Relaxed point defects in Ag2InGaSe4 (I-4)

Each is one defect in a periodic cell, named by the atoms that it adds and removes. Nearby atoms may have rearranged, and its site needn't be the most stable one. Unless it was free, the lattice is the bulk crystal's, which may come from another functional.

In in place of one Se atom (Ag12Ga6In7Se23, charge -3), relaxed in r2SCAN+rVV10:
48
Lattice="3.0243 -9.0729 -5.6871 3.0243 9.0729 -5.6871 9.0729 -3.0243 5.6871" pbc="T T T"
Ga 9.015 -0.17 -8.618
Ag 5.681 -2.956 -8.518
Ag 5.855 3.033 -8.177
Se 7.605 -1.572 -7.314
Se 4.284 -4.676 -7.11
Se 4.725 1.135 -6.827
Ag 3.262 3.126 -5.989
In 5.95 5.874 -5.685
In 5.898 -6.082 -5.602
Ag 9.057 -2.832 -5.53
In 6.696 -0.219 -5.219
In 7.519 2.316 -4.683
Se 13.386 -4.344 -4.268
Se 7.269 -4.332 -4.239
Se 4.571 -1.526 -4.227
Se 10.743 -1.487 -4.106
Se 4.4 4.585 -4.083
Se 4.531 -7.652 -4.045
Ag 8.777 0.224 -3.34
Ag 8.983 -5.76 -2.912
Ag 2.906 0.102 -2.922
Ga 12.041 2.934 -2.866
Ag 8.916 5.972 -2.863
Ga 5.867 -2.921 -2.808
Ga 5.972 3.069 -2.819
Ga 12.199 -2.868 -2.679
Se 7.769 -7.941 -1.885
Se 10.719 -10.624 -1.583
Se 1.444 -1.716 -1.567
Se 7.507 -1.546 -1.603
Se 10.524 1.518 -1.627
Se 10.615 -4.345 -1.47
Se 4.733 -4.477 -1.397
Se 4.476 1.678 -1.431
Se 7.342 4.52 -1.319
Ag 6.724 -6.286 -0.312
Ag 6.08 0.053 -0.083
In 9.149 -9.192 -0.043
Ag 11.982 -5.972 0.043
In 9.009 -2.938 0.023
Ag 0.112 -0.077 0.002
In 9.059 3.032 -0.049
Se 4.396 -1.494 1.312
Se 10.5 -1.25 1.351
Se 10.499 -7.559 1.514
Se 7.655 -4.64 1.481
Se 7.603 1.503 1.516
Ga 9.013 -0.007 2.78

In in place of one Se atom (Ag12Ga6In7Se23, charge +2, atomic moments summing to 0.6 μB), relaxed in r2SCAN+rVV10:
48
Lattice="3.0243 -9.0729 -5.6871 3.0243 9.0729 -5.6871 9.0729 -3.0243 5.6871" pbc="T T T"
Ag 5.944 -3.29 -8.741
Ga 9.008 -0.08 -8.639
Ag 5.962 2.929 -8.491
Se 7.553 -1.57 -7.444
Se 4.389 -4.622 -7.147
Se 4.384 1.372 -7.108
In 6.145 -0.11 -5.832
Ag 3.024 -9.043 -5.676
In 6.034 -6.029 -5.711
Ag 8.857 -2.846 -5.631
In 12.167 -0.041 -5.649
Se 4.709 4.391 -4.365
Se 4.663 -1.582 -4.264
Se 4.634 -7.615 -4.206
Se 7.465 -4.485 -4.176
Se 13.523 -4.452 -4.197
Se 10.732 -1.68 -4.236
In 7.836 1.696 -4.204
Ga 6.023 -3.032 -2.914
Ag 3.019 0.005 -2.938
Ga 12.103 -3.093 -2.792
Ag 8.98 6.111 -2.827
Ag 8.912 -6.12 -2.663
Ag 9.312 -0.216 -2.655
Ga 6.041 3.275 -2.71
Se 4.604 1.702 -1.619
Se 10.532 1.748 -1.552
Se 10.663 -10.49 -1.514
Se 4.587 -4.447 -1.55
Se 10.575 -4.429 -1.485
Se 1.406 -1.57 -1.533
Se 7.391 -1.546 -1.54
Se 7.373 -7.853 -1.418
Se 7.42 4.632 -1.348
Ag 6.395 -5.815 -0.298
In 3.044 -2.952 -0.077
Ag 11.948 0.075 -0.095
Ag 6.022 0.167 -0.071
Ag 12.021 -5.999 0.014
In 9.04 -2.923 -0.03
In 8.962 3.093 0.087
Se 4.469 -1.373 1.393
Se 10.471 -7.471 1.526
Se 7.632 -4.522 1.522
Se 10.443 -1.364 1.485
Se 7.579 1.478 1.558
Ga 9.07 -6 2.8
Ga 9.028 0.032 2.848

In in place of one Se atom (Ag12Ga6In7Se23, charge -2, atomic moments summing to 0.6 μB), relaxed in r2SCAN+rVV10:
48
Lattice="3.0243 -9.0729 -5.6871 3.0243 9.0729 -5.6871 9.0729 -3.0243 5.6871" pbc="T T T"
Ga 8.973 -0.079 -8.58
Ag 6.11 -3.188 -8.539
Ag 5.758 2.911 -8.402
Se 7.506 -1.372 -7.252
Se 4.338 -4.582 -7.167
Se 4.46 1.232 -6.921
In 5.94 -6.028 -5.691
In 5.991 6.016 -5.662
Ag 8.965 -2.793 -5.631
In 6.379 0.173 -5.238
Se 13.599 -4.498 -4.152
Se 7.324 -4.363 -4.218
Se 4.558 -1.606 -4.227
Se 10.881 -1.609 -4.178
Se 4.708 4.363 -4.202
Se 4.557 -7.593 -4.133
In 8.455 1.76 -3.961
Ag 8.448 -0.909 -3.554
Ag 9.035 -5.983 -3.048
Ag 2.994 0.022 -2.866
Ga 6.293 2.863 -2.915
Ga 5.824 -3.059 -2.826
Ga 12.23 -3.048 -2.773
Ga 12.067 3.066 -2.831
Ag 8.977 6.004 -2.776
Se 7.529 -7.712 -1.707
Se 10.652 -10.434 -1.563
Se 10.566 -4.386 -1.592
Se 10.501 1.683 -1.63
Se 4.495 -4.541 -1.487
Se 1.404 -1.595 -1.47
Se 4.5 1.746 -1.544
Se 7.247 -1.675 -1.393
Se 7.347 4.571 -1.33
Ag 6.391 -5.839 -0.287
Ag 12.123 0.193 -0.225
In 9.046 -9.013 -0.058
Ag 12.05 -12.022 -0.002
Ag 11.955 -5.946 -0.027
In 9.127 -2.883 -0.037
Ag 5.884 0.189 -0.026
In 9.072 3.18 -0.028
Se 4.412 -1.431 1.443
Se 10.557 -1.284 1.42
Se 7.692 1.467 1.398
Se 10.441 -7.454 1.504
Se 7.755 -4.461 1.492
Ga 9.07 0.041 2.781

In in place of one Ag atom (Ag11Ga6In7Se24, charge +2), loosely relaxed in r2SCAN+rVV10:
48
Lattice="3.0243 -9.0729 -5.6871 3.0243 9.0729 -5.6871 9.0729 -3.0243 5.6871" pbc="T T T"
Ag 6.08 -3.048 -8.521
Ga 9.079 -0.088 -8.489
Se 4.431 -4.618 -7.182
Se 7.624 -1.429 -7.155
Se 4.481 1.417 -7.194
In 6.092 -6.001 -5.769
Ag 3.02 -2.993 -5.681
In 6.045 0.008 -5.664
Ag 3.044 2.996 -5.68
Ag 9.025 -3.07 -5.65
In 12.028 0.042 -5.63
In 6.104 6.001 -5.62
Se 4.636 -7.652 -4.213
Se 7.42 -4.485 -4.157
Se 13.514 -4.452 -4.219
Se 4.628 -1.592 -4.195
Se 10.662 -1.614 -4.21
Se 7.469 1.605 -4.205
Se 4.639 4.432 -4.194
Ag 2.988 -6.012 -2.857
Ga 6.058 3.005 -2.857
Ga 12.008 3.016 -2.888
Ag 9.082 -6.049 -2.834
Ga 6.029 -3.009 -2.848
Ga 12.083 -2.954 -2.82
Ag 3.046 0.005 -2.828
Ag 9.046 -0.011 -2.841
Ag 9.046 6.014 -2.83
Se 10.677 -10.481 -1.477
Se 7.462 -7.674 -1.526
Se 4.598 -4.428 -1.516
Se 10.697 -4.431 -1.533
Se 1.413 -1.618 -1.472
Se 7.46 -1.622 -1.495
Se 4.641 1.603 -1.491
Se 10.687 1.581 -1.501
Se 7.448 4.429 -1.479
In 9.08 -3.031 -0.053
In 9.041 2.965 -0.08
Ag 6.044 -6.042 -0.017
In 0.001 -0.001 0.001
Ag 6.093 0.021 0.009
Se 10.462 -7.432 1.483
Se 7.647 -4.593 1.465
Se 10.503 -1.47 1.475
Se 4.461 -1.413 1.491
Se 7.696 1.424 1.522
Ga 9.163 0.001 2.789

One Ag vacancy (Ag23Ga12In12Se48, charge -1), relaxed in r2SCAN+rVV10:
95
Lattice="-9.0729 -9.0729 -5.6871 9.0729 -9.0729 -5.6871 6.0486 -6.0486 11.3743" pbc="T T T"
Ag 0.102 -18.04 -11.245
Se 1.546 -16.567 -9.665
Se -1.444 -16.672 -7.381
Se 1.444 -13.573 -7.386
Se 1.609 -19.551 -7.161
Se -4.424 -13.499 -7.155
In -0.031 -18.098 -5.757
Ag 2.905 -15.011 -5.797
In 0.032 -12.144 -5.765
In -6.036 -12.087 -5.694
In 6.037 -12.099 -5.67
Ag -3.035 -9.07 -5.68
Se 4.654 -19.75 -4.173
Se 1.407 -16.544 -4.222
Se -1.403 -13.705 -4.236
Se 4.618 -13.736 -4.224
Se -4.664 -10.48 -4.186
Se 1.391 -10.525 -4.223
Se 7.446 -10.477 -4.211
Se 4.649 -7.658 -4.199
Se -1.404 -7.637 -4.188
Ga 0 -15.12 -2.878
Ag -3.009 -12.1 -2.877
Ag 3.039 -12.097 -2.864
Ag 9.068 -12.068 -2.852
Ga 0.002 -9.089 -2.862
Ga -6.09 -9.042 -2.861
Ag 3.023 -18.124 -2.844
Ga 6.026 -15.134 -2.838
Ga 6.081 -9.036 -2.811
Ag -3.067 -6.058 -2.828
Ag 3.057 -6.05 -2.828
Se -1.416 -16.526 -1.501
Se 1.427 -13.722 -1.505
Se 7.464 -13.712 -1.505
Se -1.425 -10.482 -1.494
Se 4.639 -10.473 -1.492
Se -4.656 -7.668 -1.46
Se 1.425 -7.683 -1.501
Se -1.438 -4.429 -1.491
Se 4.627 -22.581 -1.448
Se 4.638 -16.545 -1.448
Ag 6.155 -6.161 -0.117
In -3.002 -15.119 0.002
In 3.013 -15.124 0.004
In 9.063 -15.124 -0.009
Ag -6.035 -12.104 0.012
Ag 0.002 -12.106 0.001
Ag 6.054 -12.093 0.025
In -3.035 -9.077 -0.002
In 3.034 -9.078 -0.007
Ag -0.002 -6.052 0.003
In 3.071 -21.131 0.076
Ag 5.937 -18.255 0.11
Se 4.453 -7.455 1.449
Se 1.627 -16.73 1.498
Se 7.665 -16.744 1.463
Se -1.616 -13.52 1.511
Se 4.409 -13.522 1.508
Se 10.475 -13.529 1.495
Se 1.62 -10.664 1.496
Se 7.698 -10.646 1.479
Se -1.625 -7.482 1.503
Se 1.625 -4.613 1.491
Se 4.494 -19.716 1.701
Ga 3.06 -18.17 2.824
Ag 6.061 -15.148 2.831
Ga 9.091 -12.075 2.846
Ag 6.047 -9.071 2.821
Ga 3.043 -6.045 2.823
Ga 9.037 -18.184 2.867
Ag 0 -15.136 2.865
Ag 12.09 -15.115 2.881
Ga -3.026 -12.103 2.886
Ga 3.003 -12.097 2.865
Ag -0.016 -9.089 2.868
Se 10.475 -16.767 4.2
Se 4.442 -16.737 4.204
Se 1.569 -13.485 4.226
Se 7.641 -13.481 4.18
Se -1.608 -10.697 4.237
Se 4.452 -10.687 4.195
Se 10.533 -10.7 4.215
Se 1.611 -7.44 4.18
Se 4.466 -4.645 4.188
Ag 9.065 -15.115 5.682
In 6.054 -12.085 5.696
Ag 3.028 -9.056 5.695
Ag 9.076 -9.084 5.683
In -0.053 -12.134 5.77
Se 1.399 -10.488 7.17
Se 7.455 -10.491 7.205
Se 4.651 -7.631 7.192
Ga 6.048 -9.058 8.557
Se 7.447 -7.641 9.93
